Relaxed structures: Pm-3m LuMg(100) on P63/m Si3N4(10-10)

8 cells of LuMg(100) on 5 of Si3N4(10-10), with [010] along [1-210]; the film is strained by +2.4% and −2.2% in the plane and +0.0% along its normal. The learned potential PET-MAD placed the film on the substrate, for up to three pairs of terminations. DFT then relaxed up to 6 Å on each side of the interface, with the rest of the substrate held and the rest of the film rigid, and the same atoms of each slab alone.

The interface (32 Lu, 32 Mg, 120 N and 90 Si atoms), relaxed in r2SCAN+rVV10:
274
Lattice="0 7.5971 0 -14.5136 0 0 0 0 46.08" pbc="T T F"
N -12.334 3.792 6.763
N -9.431 3.792 6.763
N -6.529 3.792 6.763
N -3.626 3.792 6.763
N -0.723 3.792 6.763
N -12.338 6.566 6.881
N -9.435 6.566 6.881
N -6.533 6.566 6.881
N -3.63 6.566 6.881
N -0.727 6.566 6.881
Si -13.79 7.366 6.943
Si -10.887 7.366 6.943
Si -7.984 7.366 6.943
Si -5.082 7.366 6.943
Si -2.179 7.366 6.943
N -13.789 1.39 7.065
N -10.886 1.39 7.065
N -7.983 1.39 7.065
N -5.08 1.39 7.065
N -2.178 1.39 7.065
Si -12.337 2.332 7.469
Si -9.434 2.332 7.469
Si -6.531 2.332 7.469
Si -3.629 2.332 7.469
Si -0.726 2.332 7.469
Si -12.336 5.009 7.837
Si -9.433 5.009 7.837
Si -6.531 5.009 7.837
Si -3.628 5.009 7.837
Si -0.725 5.009 7.837
N -13.788 5.274 8.792
N -10.885 5.274 8.792
N -7.982 5.274 8.792
N -5.079 5.274 8.792
N -2.177 5.274 8.792
N -12.336 2.349 9.226
N -9.434 2.349 9.226
N -6.531 2.349 9.226
N -3.628 2.349 9.226
N -0.725 2.349 9.226
Si -13.788 2.409 10.168
Si -10.885 2.409 10.168
Si -7.982 2.409 10.168
Si -5.079 2.409 10.168
Si -2.177 2.409 10.168
Si -13.789 5.399 10.528
Si -10.887 5.399 10.528
Si -7.984 5.399 10.528
Si -5.081 5.399 10.528
Si -2.179 5.399 10.528
N -12.339 6.233 10.971
N -9.436 6.233 10.971
N -6.533 6.233 10.971
N -3.63 6.233 10.971
N -0.728 6.233 10.971
N -13.788 1.015 11.187
N -10.886 1.015 11.187
N -7.983 1.015 11.187
N -5.08 1.015 11.187
N -2.177 1.015 11.187
N -13.788 3.803 11.193
N -10.886 3.803 11.193
N -7.983 3.803 11.193
N -5.08 3.803 11.193
N -2.177 3.803 11.193
Si -12.337 0.215 11.68
Si -9.434 0.215 11.68
Si -6.531 0.215 11.68
Si -3.628 0.215 11.68
Si -0.726 0.215 11.68
Si -13.788 3.583 12.915
Si -10.885 3.583 12.915
Si -7.983 3.583 12.915
Si -5.08 3.583 12.915
Si -2.177 3.583 12.915
N -12.337 0 13.394
N -9.434 0 13.394
N -6.531 0 13.394
N -3.628 0 13.394
N -0.726 0 13.394
N -12.337 2.776 13.415
N -9.434 2.776 13.415
N -6.531 2.776 13.415
N -3.628 2.776 13.415
N -0.726 2.776 13.415
N -13.788 5.169 13.615
N -10.885 5.169 13.615
N -7.983 5.169 13.615
N -5.08 5.169 13.615
N -2.177 5.169 13.615
Si -12.337 6.005 14.065
Si -9.434 6.005 14.065
Si -6.531 6.005 14.065
Si -3.628 6.005 14.065
Si -0.726 6.005 14.065
Si -12.337 1.377 14.437
Si -9.434 1.377 14.437
Si -6.531 1.377 14.437
Si -3.628 1.377 14.437
Si -0.726 1.377 14.437
N -13.788 1.406 15.386
N -10.885 1.406 15.386
N -7.983 1.406 15.386
N -5.08 1.406 15.386
N -2.177 1.406 15.386
N -12.337 6.191 15.788
N -9.434 6.191 15.788
N -6.531 6.191 15.788
N -3.628 6.191 15.788
N -0.726 6.191 15.788
Si -13.788 6.22 16.737
Si -10.885 6.22 16.737
Si -7.983 6.22 16.737
Si -5.08 6.22 16.737
Si -2.177 6.22 16.737
Si -13.788 1.592 17.109
Si -10.885 1.592 17.109
Si -7.983 1.592 17.109
Si -5.08 1.592 17.109
Si -2.177 1.592 17.109
N -12.337 2.428 17.559
N -9.434 2.428 17.559
N -6.531 2.428 17.559
N -3.628 2.428 17.559
N -0.726 2.428 17.559
N -13.788 0 17.78
N -10.885 0 17.78
N -7.983 0 17.78
N -5.08 0 17.78
N -2.177 0 17.78
N -13.788 4.821 17.759
N -10.885 4.821 17.759
N -7.983 4.821 17.759
N -5.08 4.821 17.759
N -2.177 4.821 17.759
Si -12.337 4.014 18.259
Si -9.434 4.014 18.259
Si -6.531 4.014 18.259
Si -3.628 4.014 18.259
Si -0.726 4.014 18.259
Si -13.788 7.382 19.495
Si -10.885 7.382 19.495
Si -7.983 7.382 19.495
Si -5.08 7.382 19.495
Si -2.177 7.382 19.495
N -12.34 3.823 19.978
N -9.435 3.833 19.978
N -6.529 3.833 19.978
N -3.625 3.823 19.978
N -0.725 3.812 19.98
N -12.336 6.584 20.018
N -9.43 6.586 20.046
N -6.535 6.586 20.045
N -3.629 6.584 20.016
N -0.726 6.58 20.002
N -13.8 1.385 20.14
N -10.897 1.395 20.118
N -7.982 1.4 20.098
N -5.067 1.394 20.119
N -2.165 1.385 20.14
Si -12.35 2.209 20.591
Si -9.437 2.213 20.565
Si -6.527 2.213 20.565
Si -3.614 2.209 20.592
Si -0.726 2.208 20.628
Si -3.634 5.189 21.048
Si -0.724 5.187 21.026
Si -12.331 5.189 21.051
Si -9.429 5.178 21.087
Si -6.536 5.178 21.085
N -13.798 5.234 22.002
N -10.895 5.22 22.04
N -5.069 5.223 22.037
N -2.167 5.234 21.998
N -7.982 5.154 22.089
N -12.365 2.335 22.298
N -9.439 2.328 22.266
N -6.523 2.327 22.266
N -3.599 2.336 22.301
N -0.726 2.358 22.35
Si -7.981 2.209 23.182
Si -10.897 2.277 23.191
Si -5.067 2.283 23.193
Si -13.783 2.388 23.293
Si -2.181 2.393 23.297
Si -13.821 5.225 23.735
Si -2.146 5.231 23.728
Si -10.922 5.114 23.794
Si -5.039 5.121 23.79
N -7.983 0.644 23.905
Si -7.979 4.999 23.863
N -10.841 0.798 24.103
N -5.125 0.811 24.119
N -13.737 0.959 24.311
N -2.224 0.966 24.319
N -10.882 3.519 24.339
N -5.08 3.528 24.337
N -13.77 3.675 24.424
N -2.193 3.683 24.427
N -9.443 5.86 24.431
N -6.518 5.866 24.429
N -12.363 6.009 24.358
N -3.601 6.019 24.354
N -0.727 6.094 24.385
N -7.979 3.363 24.463
Si -9.385 0.046 24.756
Si -6.583 0.048 24.759
Si -12.259 0.13 24.925
Si -3.703 0.136 24.938
Si -0.724 0.219 25.068
Lu -6.161 2.643 25.981
Lu -9.754 2.66 25.968
Lu -13.536 2.374 26.259
Lu -2.401 2.372 26.265
Lu -13.351 5.64 26.55
Lu -2.558 5.63 26.53
Lu -6.218 5.871 26.845
Lu -9.708 5.879 26.853
Mg -0.709 0.257 28.082
Mg -11.673 0.405 28.062
Mg -4.247 0.394 28.059
Mg -7.958 0.522 28.134
Mg -11.588 3.869 28.387
Mg -7.962 3.856 28.434
Mg -4.33 3.877 28.387
Mg -0.707 3.956 28.448
Lu -13.388 6.002 30.12
Lu -2.534 6.001 30.121
Lu -13.431 2.042 30.213
Lu -9.812 2.033 30.205
Lu -6.106 2.036 30.203
Lu -2.492 2.042 30.215
Lu -9.777 6.051 30.154
Lu -6.145 6.051 30.151
Mg -11.589 0.229 32.025
Mg -7.961 0.229 32.025
Mg -4.332 0.229 32.025
Mg -0.704 0.229 32.025
Mg -11.589 4.028 32.025
Mg -7.961 4.028 32.025
Mg -4.332 4.028 32.025
Mg -0.704 4.028 32.025
Lu -13.403 2.128 33.879
Lu -9.775 2.128 33.879
Lu -6.147 2.128 33.879
Lu -2.518 2.128 33.879
Lu -13.403 5.927 33.879
Lu -9.775 5.927 33.879
Lu -6.147 5.927 33.879
Lu -2.518 5.927 33.879
Mg -11.587 0.227 35.691
Mg -7.959 0.227 35.691
Mg -4.331 0.227 35.691
Mg -0.702 0.227 35.691
Mg -11.587 4.025 35.691
Mg -7.959 4.025 35.691
Mg -4.331 4.025 35.691
Mg -0.702 4.025 35.691
Lu -13.402 2.127 37.538
Lu -9.774 2.127 37.538
Lu -6.146 2.127 37.538
Lu -2.517 2.127 37.538
Lu -13.402 5.925 37.538
Lu -9.774 5.925 37.538
Lu -6.146 5.925 37.538
Lu -2.517 5.925 37.538
Mg -11.589 0.225 39.436
Mg -7.961 0.225 39.436
Mg -4.332 0.225 39.436
Mg -0.704 0.225 39.436
Mg -11.589 4.023 39.436
Mg -7.961 4.023 39.436
Mg -4.332 4.023 39.436
Mg -0.704 4.023 39.436

The strained slab of Pm-3m LuMg(100) alone (32 Lu and 32 Mg atoms), relaxed in r2SCAN+rVV10:
64
Lattice="0 7.5971 0 -14.5136 0 0 0 0 25.92" pbc="T T F"
Lu -13.384 2.232 6.53
Lu -9.755 2.232 6.53
Lu -6.127 2.232 6.53
Lu -2.498 2.232 6.53
Lu -13.384 6.031 6.53
Lu -9.755 6.031 6.53
Lu -6.127 6.031 6.53
Lu -2.498 6.031 6.53
Mg -11.57 0.333 8.297
Mg -7.941 0.333 8.297
Mg -4.313 0.333 8.297
Mg -0.684 0.333 8.297
Mg -11.57 4.131 8.297
Mg -7.941 4.131 8.297
Mg -4.313 4.131 8.297
Mg -0.684 4.131 8.297
Lu -13.383 2.232 10.129
Lu -9.755 2.232 10.129
Lu -6.127 2.232 10.129
Lu -2.498 2.232 10.129
Lu -13.383 6.03 10.129
Lu -9.755 6.03 10.129
Lu -6.127 6.03 10.129
Lu -2.498 6.03 10.129
Mg -11.57 0.333 11.988
Mg -7.942 0.333 11.988
Mg -4.313 0.333 11.988
Mg -0.685 0.333 11.988
Mg -11.57 4.131 11.988
Mg -7.942 4.131 11.988
Mg -4.313 4.131 11.988
Mg -0.685 4.131 11.988
Lu -13.384 2.232 13.842
Lu -9.756 2.232 13.842
Lu -6.127 2.232 13.842
Lu -2.499 2.232 13.842
Lu -13.384 6.031 13.842
Lu -9.756 6.031 13.842
Lu -6.127 6.031 13.842
Lu -2.499 6.031 13.842
Mg -11.568 0.331 15.654
Mg -7.94 0.331 15.654
Mg -4.311 0.331 15.654
Mg -0.683 0.331 15.654
Mg -11.568 4.129 15.654
Mg -7.94 4.129 15.654
Mg -4.311 4.129 15.654
Mg -0.683 4.129 15.654
Lu -13.383 2.23 17.501
Lu -9.755 2.23 17.501
Lu -6.126 2.23 17.501
Lu -2.498 2.23 17.501
Lu -13.383 6.029 17.501
Lu -9.755 6.029 17.501
Lu -6.126 6.029 17.501
Lu -2.498 6.029 17.501
Mg -11.57 0.329 19.398
Mg -7.941 0.329 19.398
Mg -4.313 0.329 19.398
Mg -0.685 0.329 19.398
Mg -11.57 4.127 19.398
Mg -7.941 4.127 19.398
Mg -4.313 4.127 19.398
Mg -0.685 4.127 19.398

The interface (32 Lu, 32 Mg, 120 N and 90 Si atoms), relaxed in r2SCAN+rVV10:
274
Lattice="0 7.5971 0 -14.5136 0 0 0 0 46.08" pbc="T T F"
N -12.334 3.792 6.849
N -9.431 3.792 6.849
N -6.529 3.792 6.849
N -3.626 3.792 6.849
N -0.723 3.792 6.849
N -12.338 6.566 6.967
N -9.435 6.566 6.967
N -6.533 6.566 6.967
N -3.63 6.566 6.967
N -0.727 6.566 6.967
Si -13.79 7.366 7.028
Si -10.887 7.366 7.028
Si -7.984 7.366 7.028
Si -5.082 7.366 7.028
Si -2.179 7.366 7.028
N -13.789 1.39 7.15
N -10.886 1.39 7.15
N -7.983 1.39 7.15
N -5.08 1.39 7.15
N -2.178 1.39 7.15
Si -12.337 2.332 7.555
Si -9.434 2.332 7.555
Si -6.531 2.332 7.555
Si -3.629 2.332 7.555
Si -0.726 2.332 7.555
Si -12.336 5.009 7.922
Si -9.433 5.009 7.922
Si -6.531 5.009 7.922
Si -3.628 5.009 7.922
Si -0.725 5.009 7.922
N -13.788 5.274 8.877
N -10.885 5.274 8.877
N -7.982 5.274 8.877
N -5.079 5.274 8.877
N -2.177 5.274 8.877
N -12.336 2.349 9.311
N -9.434 2.349 9.311
N -6.531 2.349 9.311
N -3.628 2.349 9.311
N -0.725 2.349 9.311
Si -13.788 2.409 10.254
Si -10.885 2.409 10.254
Si -7.982 2.409 10.254
Si -5.079 2.409 10.254
Si -2.177 2.409 10.254
Si -13.789 5.399 10.614
Si -10.887 5.399 10.614
Si -7.984 5.399 10.614
Si -5.081 5.399 10.614
Si -2.179 5.399 10.614
N -12.339 6.233 11.056
N -9.436 6.233 11.056
N -6.533 6.233 11.056
N -3.63 6.233 11.056
N -0.728 6.233 11.056
N -13.788 1.015 11.272
N -10.886 1.015 11.272
N -7.983 1.015 11.272
N -5.08 1.015 11.272
N -2.177 1.015 11.272
N -13.788 3.803 11.278
N -10.886 3.803 11.278
N -7.983 3.803 11.278
N -5.08 3.803 11.278
N -2.177 3.803 11.278
Si -12.337 0.215 11.765
Si -9.434 0.215 11.765
Si -6.531 0.215 11.765
Si -3.628 0.215 11.765
Si -0.726 0.215 11.765
Si -13.788 3.583 13.001
Si -10.885 3.583 13.001
Si -7.983 3.583 13.001
Si -5.08 3.583 13.001
Si -2.177 3.583 13.001
N -12.337 0 13.479
N -9.434 0 13.479
N -6.531 0 13.479
N -3.628 0 13.479
N -0.726 0 13.479
N -12.337 2.776 13.5
N -9.434 2.776 13.5
N -6.531 2.776 13.5
N -3.628 2.776 13.5
N -0.726 2.776 13.5
N -13.788 5.169 13.701
N -10.885 5.169 13.701
N -7.983 5.169 13.701
N -5.08 5.169 13.701
N -2.177 5.169 13.701
Si -12.337 6.005 14.15
Si -9.434 6.005 14.15
Si -6.531 6.005 14.15
Si -3.628 6.005 14.15
Si -0.726 6.005 14.15
Si -12.337 1.377 14.523
Si -9.434 1.377 14.523
Si -6.531 1.377 14.523
Si -3.628 1.377 14.523
Si -0.726 1.377 14.523
N -13.788 1.406 15.472
N -10.885 1.406 15.472
N -7.983 1.406 15.472
N -5.08 1.406 15.472
N -2.177 1.406 15.472
N -12.337 6.191 15.873
N -9.434 6.191 15.873
N -6.531 6.191 15.873
N -3.628 6.191 15.873
N -0.726 6.191 15.873
Si -13.788 6.22 16.822
Si -10.885 6.22 16.822
Si -7.983 6.22 16.822
Si -5.08 6.22 16.822
Si -2.177 6.22 16.822
Si -13.788 1.592 17.195
Si -10.885 1.592 17.195
Si -7.983 1.592 17.195
Si -5.08 1.592 17.195
Si -2.177 1.592 17.195
N -12.337 2.428 17.644
N -9.434 2.428 17.644
N -6.531 2.428 17.644
N -3.628 2.428 17.644
N -0.726 2.428 17.644
N -13.788 4.821 17.845
N -10.885 4.821 17.845
N -7.983 4.821 17.845
N -5.08 4.821 17.845
N -2.177 4.821 17.845
N -13.788 0 17.866
N -10.885 0 17.866
N -7.983 0 17.866
N -5.08 0 17.866
N -2.177 0 17.866
Si -12.337 4.014 18.344
Si -9.434 4.014 18.344
Si -6.531 4.014 18.344
Si -3.628 4.014 18.344
Si -0.726 4.014 18.344
Si -13.788 7.382 19.58
Si -10.885 7.382 19.58
Si -7.983 7.382 19.58
Si -5.08 7.382 19.58
Si -2.177 7.382 19.58
N -12.333 3.818 20.075
N -9.436 3.821 20.078
N -6.538 3.813 20.07
N -3.634 3.806 20.059
N -0.718 3.807 20.061
N -12.333 6.581 20.099
N -9.435 6.581 20.109
N -6.536 6.58 20.092
N -3.63 6.581 20.071
N -0.723 6.581 20.076
N -13.786 1.384 20.228
N -10.883 1.388 20.227
N -7.983 1.387 20.229
N -5.079 1.383 20.229
N -2.176 1.383 20.225
Si -12.336 2.203 20.701
Si -9.433 2.206 20.697
Si -6.528 2.202 20.701
Si -3.626 2.199 20.698
Si -0.725 2.199 20.698
Si -12.337 5.191 21.142
Si -6.535 5.188 21.13
Si -3.639 5.19 21.095
Si -0.718 5.189 21.102
Si -9.435 5.189 21.154
N -2.18 5.24 22.024
N -10.89 5.227 22.131
N -7.979 5.227 22.124
N -13.798 5.254 22.087
N -5.078 5.25 22.063
N -12.338 2.29 22.421
N -9.434 2.302 22.423
N -6.522 2.294 22.419
N -3.617 2.303 22.415
N -0.731 2.3 22.414
Si -10.89 2.309 23.361
Si -7.972 2.317 23.355
Si -13.804 2.356 23.37
Si -5.055 2.377 23.374
Si -2.176 2.421 23.368
Si -2.208 5.303 23.743
Si -13.832 5.239 23.837
Si -5.035 5.274 23.812
Si -10.904 5.195 23.887
Si -7.951 5.203 23.878
N -3.611 6.182 24.292
N -13.752 0.934 24.407
N -10.872 0.878 24.391
N -8.006 0.889 24.382
N -5.113 0.976 24.434
N -13.804 3.669 24.422
N -5.054 3.709 24.403
N -2.171 3.759 24.409
N -6.501 6.063 24.435
N -0.771 6.126 24.37
N -2.164 1.052 24.5
N -10.901 3.591 24.49
N -7.942 3.6 24.482
N -12.365 6.035 24.457
N -9.427 5.999 24.481
Si -12.328 0.137 25.042
Si -9.433 0.116 25.048
Si -6.542 0.164 25.031
Si -3.645 0.183 25.084
Si -0.7 0.195 25.062
Mg -6.29 3.045 25.829
Mg -12.522 3.074 25.851
Mg -9.404 3.127 25.886
Mg -2.015 2.594 26.074
Mg -1.579 5.557 26.378
Mg -6.146 5.808 26.69
Mg -12.629 5.802 26.761
Mg -9.381 5.832 26.841
Lu -11.084 0.623 27.92
Lu -7.587 0.611 27.945
Lu -3.896 0.316 28.035
Lu -0.151 0.376 28.047
Lu -3.942 4.007 28.354
Lu -0.093 3.907 28.528
Lu -7.579 3.93 28.641
Lu -11.076 3.92 28.657
Mg -2.035 6.023 30.057
Mg -12.885 6.12 30.084
Mg -5.715 6.097 30.058
Mg -9.312 6.174 30.06
Mg -5.641 2.027 30.202
Mg -2.08 2.064 30.168
Mg -12.913 1.983 30.267
Mg -9.318 1.976 30.297
Lu -11.115 0.242 32.014
Lu -7.487 0.242 32.014
Lu -3.859 0.242 32.014
Lu -0.23 0.242 32.014
Lu -11.115 4.04 32.014
Lu -7.487 4.04 32.014
Lu -3.859 4.04 32.014
Lu -0.23 4.04 32.014
Mg -12.93 2.141 33.869
Mg -9.301 2.141 33.869
Mg -5.673 2.141 33.869
Mg -2.044 2.141 33.869
Mg -12.93 5.94 33.869
Mg -9.301 5.94 33.869
Mg -5.673 5.94 33.869
Mg -2.044 5.94 33.869
Lu -11.119 0.243 35.692
Lu -7.49 0.243 35.692
Lu -3.862 0.243 35.692
Lu -0.234 0.243 35.692
Lu -11.119 4.041 35.692
Lu -7.49 4.041 35.692
Lu -3.862 4.041 35.692
Lu -0.234 4.041 35.692
Mg -12.928 2.143 37.515
Mg -9.299 2.143 37.515
Mg -5.671 2.143 37.515
Mg -2.043 2.143 37.515
Mg -12.928 5.942 37.515
Mg -9.299 5.942 37.515
Mg -5.671 5.942 37.515
Mg -2.043 5.942 37.515
Lu -11.113 0.244 39.335
Lu -7.485 0.244 39.335
Lu -3.856 0.244 39.335
Lu -0.228 0.244 39.335
Lu -11.113 4.042 39.335
Lu -7.485 4.042 39.335
Lu -3.856 4.042 39.335
Lu -0.228 4.042 39.335

The strained slab of Pm-3m LuMg(100) alone (32 Lu and 32 Mg atoms), relaxed in r2SCAN+rVV10:
64
Lattice="0 7.5971 0 -14.5136 0 0 0 0 25.92" pbc="T T F"
Mg -12.95 2.263 6.444
Mg -9.319 2.263 6.443
Mg -5.691 2.263 6.444
Mg -2.063 2.261 6.444
Mg -12.951 6.053 6.441
Mg -9.317 6.054 6.441
Mg -5.691 6.054 6.443
Mg -2.064 6.055 6.442
Lu -11.134 0.358 8.394
Lu -7.506 0.36 8.396
Lu -3.877 0.359 8.397
Lu -0.249 0.359 8.396
Lu -11.134 4.161 8.397
Lu -7.506 4.159 8.399
Lu -3.877 4.16 8.4
Lu -0.25 4.16 8.399
Mg -12.948 2.259 10.255
Mg -9.321 2.259 10.255
Mg -5.691 2.259 10.256
Mg -2.063 2.259 10.257
Mg -12.948 6.059 10.257
Mg -9.32 6.059 10.257
Mg -5.692 6.059 10.257
Mg -2.063 6.059 10.258
Lu -11.134 0.361 12.076
Lu -7.506 0.361 12.076
Lu -3.878 0.361 12.076
Lu -0.249 0.361 12.076
Lu -11.134 4.16 12.076
Lu -7.506 4.16 12.076
Lu -3.878 4.16 12.076
Lu -0.249 4.16 12.076
Mg -12.949 2.26 13.931
Mg -9.32 2.26 13.931
Mg -5.692 2.26 13.931
Mg -2.063 2.26 13.931
Mg -12.949 6.059 13.931
Mg -9.32 6.059 13.931
Mg -5.692 6.059 13.931
Mg -2.063 6.059 13.931
Lu -11.138 0.362 15.754
Lu -7.509 0.362 15.754
Lu -3.881 0.362 15.754
Lu -0.253 0.362 15.754
Lu -11.138 4.16 15.754
Lu -7.509 4.16 15.754
Lu -3.881 4.16 15.754
Lu -0.253 4.16 15.754
Mg -12.947 2.263 17.577
Mg -9.318 2.263 17.577
Mg -5.69 2.263 17.577
Mg -2.062 2.263 17.577
Mg -12.947 6.061 17.577
Mg -9.318 6.061 17.577
Mg -5.69 6.061 17.577
Mg -2.062 6.061 17.577
Lu -11.132 0.363 19.398
Lu -7.504 0.363 19.398
Lu -3.875 0.363 19.398
Lu -0.247 0.363 19.398
Lu -11.132 4.161 19.398
Lu -7.504 4.161 19.398
Lu -3.875 4.161 19.398
Lu -0.247 4.161 19.398
